Relaxed structures from a DFT study of these cases:
- tetrakis(tert-butoxo)hafnium adsorbed on a full inhibitor layer of acetic acid (bound by AcOH + NH2* → C2H3O2* + NH3; 4.3 per nm²) on amorphous Si3N4 with 4.3 NH2 and 4.3 NH per nm²
- the reaction N-H* + Hf(OtBu)4 → N-Hf(OtBu)3* + tBuOH (Hf(OtBu)4 = tetrakis(tert-butoxo)hafnium) at a full inhibitor layer of acetic acid (bound by AcOH + NH2* → C2H3O2* + NH3; 4.3 per nm²) on amorphous Si3N4 with 4.3 NH2 and 4.3 NH per nm²
- the reaction [C2H3O2]* + Hf(OtBu)4 → OtBu* + [C2H3O2]Hf(OtBu)3 (Hf(OtBu)4 = tetrakis(tert-butoxo)hafnium) at a full inhibitor layer of acetic acid (bound by AcOH + NH2* → C2H3O2* + NH3; 4.3 per nm²) on amorphous Si3N4 with 4.3 NH2 and 4.3 NH per nm²
- tetrakis(tert-butoxo)hafnium adsorbed on a full inhibitor layer of acetic acid (bound by AcOH + NH2* → C2H3O2* + NH3; 4.3 per nm²), less one molecule per cell, on amorphous Si3N4 with 4.3 NH2 and 4.3 NH per nm²
- the reaction N-H* + Hf(OtBu)4 → N-Hf(OtBu)3* + tBuOH (Hf(OtBu)4 = tetrakis(tert-butoxo)hafnium) at a full inhibitor layer of acetic acid (bound by AcOH + NH2* → C2H3O2* + NH3; 4.3 per nm²), less one molecule per cell, on amorphous Si3N4 with 4.3 NH2 and 4.3 NH per nm²
- the reaction [C2H3O2]* + Hf(OtBu)4 → OtBu* + [C2H3O2]Hf(OtBu)3 (Hf(OtBu)4 = tetrakis(tert-butoxo)hafnium) at a full inhibitor layer of acetic acid (bound by AcOH + NH2* → C2H3O2* + NH3; 4.3 per nm²), less one molecule per cell, on amorphous Si3N4 with 4.3 NH2 and 4.3 NH per nm²

They can include metastable forms and reference structures, such as a clean host or a free molecule. Learned potentials proposed many of the starting structures, and made any amorphous part.

A slab (C24H68HfN42O12Si31), relaxed in r2SCAN+rVV10 with the first 39 atoms held:
178
Lattice="10.7284 0 0 0.5929 10.8538 0 0 0 30" pbc="T T F"
H 2.188 4.547 6
H 5.754 2.33 6.18
H 10.494 4.261 6.169
H 3.997 7.335 6.398
H 6.981 8.052 6.418
H 3.483 2.948 6.589
H 6.258 10.457 6.727
H 5.228 4.859 6.786
Si 1.007 4.577 6.898
H 1.956 8.568 7.009
H 10.335 1.802 7.178
N 3.734 6.919 7.282
Si 5.192 1.868 7.478
N 3.711 2.662 7.536
N 8.811 6.255 7.483
H 2.967 10.382 7.474
N 5.474 0.144 7.553
H 8.732 0.884 7.606
H 11.187 8.916 7.608
N 0.959 6.191 7.706
Si 7.428 7.49 7.714
N 8.138 0.096 7.828
Si 4.791 5.75 7.882
Si 2.231 7.385 7.867
N 10.335 8.554 8.019
N 1.193 3.546 8.275
Si 10.277 6.88 8.401
N 3.258 10.443 8.433
Si 10.619 2.415 8.501
N 6.178 6.616 8.522
Si 6.697 0.455 8.707
N 6.376 2.136 8.839
Si 2.889 3.427 8.774
Si 9.291 9.658 8.783
Si 8.696 4.95 8.914
N 7.897 8.588 8.904
N 9.094 3.269 8.985
N 3.942 4.813 9.137
N 2.371 7.853 9.543
Si 2.26 0.797 9.617
N 0.54 1.147 9.573
Si 3.476 9.263 9.635
Si 7.49 3.031 9.842
N 9.801 5.959 9.784
N 7.276 4.742 9.896
N 3.087 2.263 9.99
N 4.974 8.643 10.012
Si 6.632 8.922 10.028
Si 6.42 6.2 10.213
N 7.108 10.529 10.337
N 9.65 10.522 10.31
Si 3.939 5.083 10.833
N 3.401 10.559 10.814
Si 10.518 0.277 10.908
Si 1.974 7.063 11.102
N 7.027 7.596 11.086
N 5.008 6.292 11.234
N 2.312 5.337 11.286
Si 10.041 5.751 11.449
N 7.753 2.458 11.471
Si 8.434 10.313 11.499
Si 3.668 2.453 11.608
N 4.669 3.791 11.643
Si 4.708 7.946 11.625
N 0.947 9.698 11.642
N 0.388 7.055 11.729
N 10.531 4.111 11.805
N 3.038 7.997 12.139
N 4.736 1.25 12.169
N 10.461 1.375 12.285
Si 9.404 2.8 12.314
Si 1.446 4.23 12.326
Si 4.355 10.709 12.268
Si 10.643 8.554 12.429
N 8.966 8.843 12.354
Si 6.433 1.695 12.489
N 2.216 2.688 12.545
N 8.748 6.037 12.524
Si 7.935 7.499 12.502
H 4.905 4.104 12.585
N 5.251 9.287 12.605
N 7.38 0.345 12.881
Si 2.134 9.352 12.85
H 8.459 5.289 13.149
Si 1.268 1.396 13.194
N 2.911 10.837 13.325
H 5.695 9.211 13.508
H 7.789 10.642 13.705
O 6.253 2.649 13.864
N 8.988 3.293 13.884
O 1.323 4.868 13.896
O 7.035 7.677 13.911
N 0.879 8.734 13.879
O 3.539 4.911 14.243
H 8.07 3.221 14.291
H 9.638 3.825 14.446
O 6.564 5.533 14.39
H 9.301 0.559 14.549
H 1.002 7.966 14.525
C 6.386 6.705 14.6
O 0.899 1.894 14.738
C 2.41 4.987 14.681
C 5.762 2.086 15.002
O 5.45 0.918 15.056
H 4.561 7.654 15.067
C 9.794 0.514 15.523
H 8.778 5.955 15.549
H 10.971 10.443 15.522
C 5.437 7.277 15.605
C 10.701 1.675 15.667
H 5.372 4.021 15.775
H 10.372 6.622 15.903
C 5.719 3.053 16.133
C 2.088 5.242 16.119
H 5.89 8.117 16.133
C 9.332 6.601 16.231
H 8.929 7.616 16.163
H 9.069 0.525 16.334
H 2.011 6.323 16.274
H 5.114 6.505 16.297
H 1.141 4.791 16.416
H 6.741 3.18 16.512
O 10.686 2.442 16.615
H 2.904 4.875 16.739
H 5.099 2.659 16.932
H 2.503 1.986 17.166
H 6.328 0.505 17.363
H 7.165 5.476 17.434
O 9.705 4.72 17.639
H 8.168 10.133 17.643
C 9.235 6.051 17.654
H 0.929 0.047 17.789
H 3.813 1.247 18.106
C 7.779 6.062 18.122
C 7.448 10.795 18.133
C 2.945 1.91 18.161
H 7.383 7.08 18.165
H 0.42 6.816 18.306
O 8.438 1.724 18.369
H 3.282 2.904 18.467
C 10.098 6.886 18.599
H 9.801 7.938 18.58
Hf 9.862 3.042 18.683
H 2.863 10.149 18.669
H 6.722 10.172 18.663
C 2.03 10.85 18.754
C 7.568 0.875 19.109
H 5.956 2.316 19.15
H 7.707 5.617 19.117
C 1.928 1.384 19.17
O 0.834 2.267 19.228
H 9.733 10.32 19.539
H 1.327 10.465 19.495
H 10 6.513 19.619
C 6.555 1.739 19.857
C 8.402 0.054 20.089
O 9.348 3.728 20.419
H 5.88 1.125 20.457
H 7.076 2.437 20.513
H 3.396 0.617 20.575
C 2.558 1.316 20.56
H 8.372 10.222 20.668
H 8.931 0.71 20.783
H 2.922 2.301 20.857
H 1.815 0.987 21.289
H 0.378 5.538 21.294
H 0.986 3.896 21.557
H 8.636 6.014 21.55
C 9.578 4.079 21.769
C 0.265 4.639 21.901
H 7.533 4.721 22.044
C 8.54 5.123 22.173
H 10.168 2.08 22.324
H 8.436 2.402 22.528
C 9.436 2.828 22.633
H 0.488 4.894 22.939
H 8.666 5.417 23.217
H 9.603 3.061 23.687

A slab (C24H68HfN42O12Si31), relaxed in r2SCAN+rVV10 with the first 39 atoms held:
178
Lattice="10.7284 0 0 0.5929 10.8538 0 0 0 30" pbc="T T F"
H 2.188 4.547 6
H 5.754 2.33 6.18
H 10.494 4.261 6.169
H 3.997 7.335 6.398
H 6.981 8.052 6.418
H 3.483 2.948 6.589
H 6.258 10.457 6.727
H 5.228 4.859 6.786
Si 1.007 4.577 6.898
H 1.956 8.568 7.009
H 10.335 1.802 7.178
N 3.734 6.919 7.282
Si 5.192 1.868 7.478
N 3.711 2.662 7.536
N 8.811 6.255 7.483
H 2.967 10.382 7.474
N 5.474 0.144 7.553
H 8.732 0.884 7.606
H 11.187 8.916 7.608
N 0.959 6.191 7.706
Si 7.428 7.49 7.714
N 8.138 0.096 7.828
Si 4.791 5.75 7.882
Si 2.231 7.385 7.867
N 10.335 8.554 8.019
N 1.193 3.546 8.275
Si 10.277 6.88 8.401
N 3.258 10.443 8.433
Si 10.619 2.415 8.501
N 6.178 6.616 8.522
Si 6.697 0.455 8.707
N 6.376 2.136 8.839
Si 2.889 3.427 8.774
Si 9.291 9.658 8.783
Si 8.696 4.95 8.914
N 7.897 8.588 8.904
N 9.094 3.269 8.985
N 3.942 4.813 9.137
N 2.371 7.853 9.543
Si 2.259 0.796 9.617
N 0.538 1.142 9.569
Si 3.481 9.262 9.637
Si 7.491 3.033 9.835
N 9.797 5.963 9.78
N 7.272 4.742 9.887
N 3.082 2.265 9.997
N 4.978 8.641 10.027
Si 6.637 8.92 10.034
Si 6.424 6.201 10.214
N 7.106 10.531 10.341
N 9.647 10.514 10.316
Si 3.939 5.085 10.831
N 3.409 10.56 10.813
Si 10.518 0.275 10.909
Si 1.972 7.065 11.102
N 7.041 7.592 11.087
N 5.015 6.287 11.241
N 2.312 5.339 11.286
Si 10.037 5.747 11.437
N 7.754 2.464 11.461
Si 8.43 10.316 11.509
Si 3.658 2.449 11.619
N 4.657 3.789 11.645
Si 4.706 7.941 11.637
N 0.947 9.693 11.641
N 11.111 7.052 11.724
N 10.532 4.105 11.77
N 3.036 7.994 12.14
N 4.732 1.254 12.201
N 10.466 1.378 12.277
Si 9.406 2.802 12.294
Si 1.436 4.226 12.308
Si 4.357 10.704 12.272
Si 10.638 8.551 12.426
N 8.957 8.846 12.377
Si 6.438 1.715 12.49
N 8.727 6.014 12.495
Si 7.934 7.487 12.511
N 2.213 2.695 12.565
H 4.899 4.096 12.584
N 5.261 9.281 12.616
N 7.381 0.365 12.88
Si 2.134 9.349 12.851
Si 1.263 1.399 13.213
H 8.626 5.367 13.273
N 2.911 10.834 13.322
H 5.577 9.157 13.569
H 7.821 10.69 13.727
O 6.253 2.736 13.826
N 9.004 3.302 13.864
O 1.261 4.858 13.876
O 6.985 7.562 13.895
N 0.878 8.729 13.871
H 8.08 3.306 14.256
O 3.453 5.057 14.299
H 9.683 3.785 14.432
H 9.16 0.977 14.566
H 0.987 8.01 14.572
C 2.306 5.031 14.699
O 0.898 1.85 14.772
H 10.686 10.392 14.949
C 5.891 2.202 15.029
C 6.916 6.748 14.979
O 5.787 1.009 15.191
O 7.7 5.854 15.185
H 4.837 6.788 15.318
C 9.715 0.483 15.358
H 4.885 3.924 15.72
C 0.144 1.311 15.753
C 5.748 7.085 15.847
H 5.699 8.159 16.034
C 5.676 3.251 16.062
C 1.894 5.146 16.129
H 9.729 8.636 16.069
H 9.105 0.274 16.231
H 6.579 3.859 16.164
H 0.993 5.751 16.23
H 2.944 0.826 16.45
H 1.643 4.142 16.488
H 4.694 10.349 16.457
H 2.946 10.015 16.565
H 2.704 5.549 16.733
H 5.811 6.54 16.785
O 0.46 1.559 16.9
C 3.746 10.696 16.874
H 5.417 2.788 17.008
H 9.537 7.138 17.001
H 11.091 8.008 17.013
C 10.003 8.127 16.996
H 9.166 3.541 17.056
H 7.84 9.835 17.253
H 8.345 4.907 17.832
C 9.159 4.185 17.94
H 10.105 4.73 17.977
H 7.493 8.327 18.127
C 8.076 9.251 18.148
C 9.571 8.943 18.216
O 10.277 10.168 18.208
H 7.697 1.886 18.267
H 5.261 0.679 18.404
C 3.813 10.766 18.399
H 3.988 1.916 18.517
H 5.081 9.012 18.622
H 3.333 8.679 18.666
C 4.286 0.916 18.838
O 1.982 0.342 18.905
C 4.114 9.382 18.972
H 7.777 9.83 19.024
Hf 0.075 0.637 19.107
C 7.695 2.542 19.143
H 6.823 3.2 19.082
C 9 3.339 19.205
O 10.079 2.445 19.289
H 9.347 7.223 19.519
C 9.886 8.173 19.494
H 10.957 7.966 19.558
H 4.375 0.921 19.926
H 7.594 1.921 20.036
H 4.129 9.422 20.062
C 9.015 4.235 20.443
H 8.195 4.956 20.423
H 9.607 8.765 20.366
H 9.959 4.781 20.496
O 10.59 0.034 20.925
H 8.922 3.625 21.343
H 2.236 0.444 21.985
H 2.472 9.567 22.004
C 0.745 10.826 22.302
H 0.372 2.115 22.452
H 10.885 8.753 22.465
C 2.232 10.524 22.472
H 9.571 9.908 22.747
H 9.467 1.528 22.786
C 10.529 1.318 22.93
C 10.631 9.713 22.92
H 2.506 10.477 23.527
H 10.744 1.323 24
H 10.803 9.643 23.996

A slab (C24H68HfN42O12Si31), relaxed in r2SCAN+rVV10 with the first 39 atoms held:
178
Lattice="10.7284 0 0 0.5929 10.8538 0 0 0 30" pbc="T T F"
H 2.188 4.547 6
H 5.754 2.33 6.18
H 10.494 4.261 6.169
H 3.997 7.335 6.398
H 6.981 8.052 6.418
H 3.483 2.948 6.589
H 6.258 10.457 6.727
H 5.228 4.859 6.786
Si 1.007 4.577 6.898
H 1.956 8.568 7.009
H 10.335 1.802 7.178
N 3.734 6.919 7.282
Si 5.192 1.868 7.478
N 3.711 2.662 7.536
N 8.811 6.255 7.483
H 2.967 10.382 7.474
N 5.474 0.144 7.553
H 8.732 0.884 7.606
H 11.187 8.916 7.608
N 0.959 6.191 7.706
Si 7.428 7.49 7.714
N 8.138 0.096 7.828
Si 4.791 5.75 7.882
Si 2.231 7.385 7.867
N 10.335 8.554 8.019
N 1.193 3.546 8.275
Si 10.277 6.88 8.401
N 3.258 10.443 8.433
Si 10.619 2.415 8.501
N 6.178 6.616 8.522
Si 6.697 0.455 8.707
N 6.376 2.136 8.839
Si 2.889 3.427 8.774
Si 9.291 9.658 8.783
Si 8.696 4.95 8.914
N 7.897 8.588 8.904
N 9.094 3.269 8.985
N 3.942 4.813 9.137
N 2.371 7.853 9.543
Si 2.261 0.797 9.617
N 0.541 1.148 9.573
Si 3.475 9.263 9.636
Si 7.489 3.031 9.845
N 9.801 5.958 9.784
N 7.276 4.743 9.897
N 3.091 2.262 9.987
N 4.975 8.643 10.011
Si 6.631 8.923 10.028
Si 6.419 6.2 10.213
N 7.11 10.529 10.337
N 9.651 10.522 10.309
Si 3.94 5.083 10.833
N 3.401 10.559 10.814
Si 10.519 0.279 10.909
Si 1.974 7.064 11.102
N 7.024 7.597 11.088
N 5.007 6.292 11.233
N 2.312 5.338 11.284
Si 10.04 5.75 11.449
N 7.749 2.46 11.476
Si 8.435 10.31 11.498
Si 3.673 2.454 11.604
N 4.672 3.793 11.643
Si 4.71 7.947 11.624
N 0.947 9.698 11.642
N 0.388 7.054 11.727
N 10.528 4.109 11.802
N 3.039 7.997 12.138
N 4.738 1.249 12.166
N 10.464 1.375 12.286
Si 9.404 2.799 12.317
Si 1.445 4.229 12.32
Si 4.355 10.71 12.269
Si 10.644 8.552 12.428
N 8.966 8.839 12.352
Si 6.436 1.69 12.497
N 2.22 2.692 12.536
N 8.747 6.036 12.525
Si 7.933 7.497 12.504
H 4.906 4.105 12.586
N 5.25 9.288 12.605
N 7.387 0.341 12.88
Si 2.134 9.352 12.85
H 8.45 5.285 13.142
Si 1.275 1.402 13.191
N 2.911 10.839 13.324
H 5.708 9.219 13.502
H 7.814 10.645 13.712
O 6.244 2.622 13.89
N 8.988 3.29 13.887
O 1.31 4.88 13.884
O 7.029 7.67 13.908
N 0.88 8.729 13.876
O 3.523 4.925 14.249
H 8.078 3.198 14.308
H 9.635 3.828 14.446
O 6.546 5.527 14.391
H 9.396 0.516 14.539
H 1.005 7.959 14.52
C 6.37 6.701 14.595
O 0.925 1.93 14.728
C 2.39 5.02 14.673
O 5.442 0.856 15.034
C 5.728 2.033 15.004
H 4.554 7.68 15.038
C 9.862 0.514 15.527
H 8.747 5.959 15.584
C 5.415 7.284 15.587
H 11.063 10.46 15.572
C 10.736 1.7 15.663
H 5.31 3.961 15.795
C 5.618 2.978 16.149
C 2.05 5.323 16.097
H 10.281 6.685 16.071
H 5.875 8.114 16.124
H 1.844 6.394 16.195
H 9.119 0.531 16.319
H 5.07 6.515 16.271
C 9.223 6.6 16.326
H 8.777 7.598 16.273
H 1.159 4.785 16.423
O 10.702 2.48 16.6
H 6.611 3.075 16.605
H 2.903 5.086 16.728
H 4.935 2.573 16.892
H 6.581 0.124 17.172
H 2.55 1.915 17.225
H 7.025 5.376 17.352
H 8.555 9.9 17.465
O 9.571 4.672 17.673
C 9.063 5.988 17.718
H 1.948 0.404 17.922
C 7.748 10.461 17.943
C 2.611 1.256 18.093
C 7.585 5.934 18.106
H 3.635 0.881 18.178
H 7.158 6.937 18.189
O 8.503 1.567 18.268
H 7.089 9.744 18.441
H 10.912 6.789 18.494
Hf 9.817 2.989 18.672
H 2.996 3.892 18.707
C 9.848 6.802 18.742
H 9.507 7.839 18.767
H 5.949 1.824 18.928
C 7.72 0.603 18.958
H 7.476 5.427 19.067
O 0.855 2.424 19.223
C 2.189 2 19.36
H 10.038 10.252 19.44
C 3.068 3.231 19.573
C 6.576 1.322 19.667
H 4.114 2.953 19.717
H 9.721 6.37 19.735
C 9.203 10.726 19.961
H 5.954 0.622 20.231
H 6.974 2.076 20.348
H 1.618 0.211 20.427
O 9.161 3.549 20.406
H 2.733 3.784 20.452
H 8.647 9.953 20.499
C 2.272 1.073 20.571
H 9.013 0.576 20.691
H 3.294 0.717 20.723
H 10.742 5.429 21.443
H 1.95 1.602 21.47
H 8.229 5.782 21.497
H 0.673 3.822 21.773
C 9.249 3.893 21.774
H 7.156 4.421 21.859
C 10.612 4.526 22.042
C 8.122 4.873 22.093
H 9.903 1.925 22.377
H 8.143 2.142 22.415
C 9.1 2.627 22.615
H 10.721 4.792 23.096
H 8.13 5.15 23.149
H 9.152 2.86 23.68

A slab (C8H32N42O8Si31), relaxed in r2SCAN+rVV10 with the first 39 atoms held:
121
Lattice="10.7284 0 0 0.5929 10.8538 0 0 0 25" pbc="T T F"
H 2.188 4.547 6
H 5.754 2.33 6.18
H 10.494 4.261 6.169
H 3.997 7.335 6.398
H 6.981 8.052 6.418
H 3.483 2.948 6.589
H 6.258 10.457 6.727
H 5.228 4.859 6.786
Si 1.007 4.577 6.898
H 1.956 8.568 7.009
H 10.335 1.802 7.179
N 3.734 6.919 7.282
Si 5.192 1.868 7.478
N 3.711 2.662 7.536
N 8.811 6.255 7.483
H 2.967 10.382 7.474
N 5.474 0.144 7.553
H 8.732 0.884 7.606
H 11.187 8.916 7.608
N 0.959 6.191 7.706
Si 7.428 7.49 7.714
N 8.138 0.096 7.828
Si 4.791 5.75 7.882
Si 2.231 7.385 7.867
N 10.335 8.554 8.019
N 1.193 3.546 8.275
Si 10.277 6.88 8.401
N 3.258 10.443 8.433
Si 10.619 2.415 8.501
N 6.178 6.616 8.522
Si 6.697 0.455 8.707
N 6.376 2.136 8.839
Si 2.889 3.427 8.774
Si 9.291 9.658 8.783
Si 8.696 4.95 8.914
N 7.897 8.588 8.904
N 9.094 3.269 8.985
N 3.942 4.813 9.137
N 2.371 7.853 9.543
Si 2.258 0.796 9.617
N 0.538 1.146 9.573
Si 3.477 9.263 9.638
Si 7.49 3.032 9.841
N 9.798 5.961 9.782
N 7.273 4.742 9.89
N 3.088 2.261 9.987
N 4.976 8.642 10.024
Si 6.635 8.92 10.032
Si 6.421 6.2 10.214
N 7.107 10.53 10.338
N 9.649 10.521 10.314
Si 3.939 5.085 10.831
N 3.401 10.559 10.816
Si 10.518 0.279 10.913
Si 1.971 7.065 11.103
N 7.037 7.592 11.084
N 5.012 6.289 11.241
N 2.311 5.338 11.277
Si 10.038 5.744 11.443
N 7.749 2.462 11.47
Si 8.431 10.316 11.504
Si 3.666 2.449 11.605
N 4.664 3.79 11.64
Si 4.705 7.944 11.634
N 0.948 9.695 11.639
N 11.111 7.054 11.726
N 10.529 4.103 11.786
N 3.034 7.995 12.143
N 4.736 1.25 12.179
N 10.467 1.373 12.289
Si 9.404 2.793 12.312
Si 1.442 4.224 12.306
Si 4.355 10.707 12.271
Si 10.64 8.555 12.427
N 8.959 8.844 12.365
Si 6.436 1.703 12.495
N 2.221 2.693 12.541
N 8.734 6.018 12.509
Si 7.936 7.488 12.504
H 4.888 4.096 12.585
N 5.258 9.285 12.611
N 7.388 0.357 12.885
Si 2.13 9.355 12.853
Si 1.271 1.409 13.218
H 8.569 5.34 13.248
N 2.912 10.838 13.329
H 5.611 9.176 13.552
H 7.803 10.66 13.713
O 6.232 2.68 13.863
N 8.992 3.27 13.884
O 1.293 4.892 13.859
O 7 7.598 13.893
N 0.873 8.735 13.877
H 8.062 3.269 14.266
O 3.493 5.054 14.267
H 9.652 3.775 14.456
H 1.004 7.975 14.529
H 9.393 0.529 14.657
O 0.924 1.947 14.739
C 2.344 5.095 14.663
C 6.743 6.714 14.89
C 5.765 2.103 15.007
O 7.337 5.675 15.026
O 5.567 0.913 15.09
H 4.697 7.088 15.205
C 9.895 0.545 15.626
C 10.736 1.771 15.727
H 4.863 3.866 15.746
H 11.119 10.509 15.661
C 5.63 7.195 15.766
H 5.759 8.248 16.018
C 5.557 3.097 16.095
C 1.936 5.343 16.078
H 1.156 6.104 16.126
H 6.498 3.608 16.307
H 9.167 0.531 16.433
H 1.487 4.422 16.466
O 10.679 2.584 16.613
H 2.792 5.633 16.681
H 5.572 6.585 16.664
H 5.178 2.598 16.982

A slab (C24H68HfN42O12Si31), relaxed in r2SCAN+rVV10 with the first 39 atoms held:
178
Lattice="10.7284 0 0 0.5929 10.8538 0 0 0 30" pbc="T T F"
H 2.188 4.547 6
H 5.754 2.33 6.18
H 10.494 4.261 6.169
H 3.997 7.335 6.398
H 6.981 8.052 6.417
H 3.483 2.948 6.589
H 6.258 10.457 6.727
H 5.228 4.859 6.786
Si 1.007 4.577 6.898
H 1.956 8.568 7.009
H 10.335 1.802 7.178
N 3.734 6.919 7.282
Si 5.192 1.868 7.478
N 3.711 2.662 7.536
N 8.811 6.255 7.483
H 2.967 10.382 7.474
N 5.474 0.144 7.553
H 8.732 0.884 7.606
H 11.187 8.916 7.608
N 0.959 6.191 7.706
Si 7.428 7.49 7.714
N 8.138 0.096 7.828
Si 4.791 5.75 7.882
Si 2.231 7.385 7.867
N 10.335 8.554 8.019
N 1.193 3.546 8.275
Si 10.277 6.88 8.401
N 3.258 10.443 8.433
Si 10.619 2.415 8.501
N 6.178 6.616 8.522
Si 6.697 0.455 8.707
N 6.376 2.136 8.839
Si 2.889 3.427 8.774
Si 9.291 9.658 8.783
Si 8.696 4.95 8.914
N 7.897 8.588 8.904
N 9.094 3.269 8.985
N 3.942 4.813 9.137
N 2.371 7.853 9.543
Si 2.249 0.799 9.612
N 0.527 1.123 9.568
Si 3.466 9.267 9.637
Si 7.482 3.035 9.827
N 9.807 5.975 9.788
N 7.279 4.749 9.903
N 3.088 2.261 9.986
N 4.971 8.659 10.021
Si 6.63 8.927 10.024
Si 6.419 6.21 10.208
N 9.675 10.435 10.324
N 7.127 10.527 10.34
Si 3.933 5.098 10.834
N 3.371 10.561 10.813
Si 10.532 0.218 10.925
Si 1.958 7.096 11.136
N 7.06 7.597 11.065
N 5.003 6.315 11.223
N 2.309 5.361 11.294
N 7.734 2.445 11.438
Si 10.059 5.768 11.451
Si 8.457 10.251 11.509
Si 3.657 2.46 11.61
Si 4.679 7.966 11.629
N 4.652 3.804 11.655
N 10.529 4.107 11.735
N 0.388 7.066 11.818
N 0.932 9.677 11.77
N 4.719 1.249 12.182
N 10.438 1.372 12.238
Si 9.398 2.796 12.231
N 3.028 8.017 12.171
Si 1.428 4.225 12.293
Si 4.32 10.712 12.263
Si 6.432 1.659 12.456
N 2.188 2.682 12.511
N 8.777 6.031 12.546
Si 7.937 7.478 12.491
N 8.977 8.816 12.479
H 4.897 4.108 12.599
Si 10.676 8.54 12.644
N 5.245 9.302 12.603
N 7.376 0.314 12.84
H 8.301 5.224 12.933
Si 2.117 9.345 12.996
Si 1.228 1.412 13.174
N 2.308 0.012 13.337
H 5.68 9.222 13.51
H 7.819 10.665 13.702
N 8.95 3.301 13.788
O 6.909 7.511 13.827
O 6.292 2.545 13.89
O 1.256 4.824 13.872
O 6.332 5.339 13.882
H 7.994 3.441 14.068
N 0.948 8.717 14.129
C 6.129 6.478 14.229
H 9.602 3.885 14.287
H 8.949 0.89 14.37
O 3.421 4.534 14.383
H 4.172 7.209 14.48
O 0.736 1.971 14.657
C 2.276 4.699 14.744
H 10.732 10.57 14.768
H 8.536 5.791 15.009
H 3.458 1.313 15.075
C 6.266 1.943 15.095
C 5.018 6.917 15.114
C 9.586 0.562 15.189
O 6.165 0.745 15.242
H 10.335 7.016 15.223
C 10.477 1.695 15.533
H 4.682 6.085 15.72
H 5.306 7.776 15.711
H 4.787 9.88 15.72
H 7.822 8.245 15.787
H 8.972 0.269 16.029
H 5.906 3.833 16.008
C 3.238 1.534 16.116
C 8.636 5.594 16.075
O 10.299 7.331 16.137
H 2.384 2.199 16.169
C 6.443 2.909 16.218
C 1.842 4.793 16.162
H 9.334 4.768 16.229
H 7.512 3.129 16.289
H 0.937 4.208 16.326
H 1.644 5.838 16.41
O 10.344 2.402 16.508
H 7.66 5.29 16.451
Hf 1.104 9.015 16.475
O 2.338 10.502 16.497
H 4.09 2.048 16.555
H 2.639 4.425 16.802
C 9.089 6.823 16.818
C 8.052 7.931 16.804
C 4.664 10.116 16.779
C 2.955 0.283 16.932
H 5.616 10.5 17.146
H 6.13 2.455 17.155
H 7.132 7.585 17.281
H 4.4 9.205 17.316
H 8.432 8.786 17.352
O 2.164 7.764 17.531
H 8.526 1.26 17.742
H 3.981 5.738 17.717
O 10.546 9.698 17.768
H 8.065 10.684 17.756
H 4.776 7.308 17.907
H 10.147 5.587 18.221
C 9.49 6.454 18.227
C 8.177 0.42 18.343
C 2.823 0.741 18.383
H 2.143 1.591 18.448
C 4.109 6.59 18.382
H 10.78 1.196 18.632
H 1.581 5.408 18.657
C 2.767 7.234 18.722
H 9.994 7.287 18.705
H 3.801 1.059 18.753
H 8.597 6.209 18.806
C 9.96 10.447 18.842
H 3.042 10.806 19.024
H 7.64 0.825 19.204
H 4.586 6.237 19.299
C 10.394 0.553 19.421
C 1.864 6.184 19.365
H 3.783 9.023 19.409
H 8.675 8.85 19.589
C 2.995 8.348 19.736
H 0.961 6.641 19.766
H 0.491 0.014 19.884
H 2.075 8.914 19.883
C 9.495 9.483 19.932
H 9.926 1.181 20.183
H 2.396 5.711 20.193
H 10.32 8.845 20.257
H 3.293 7.921 20.697
H 9.144 10.05 20.796
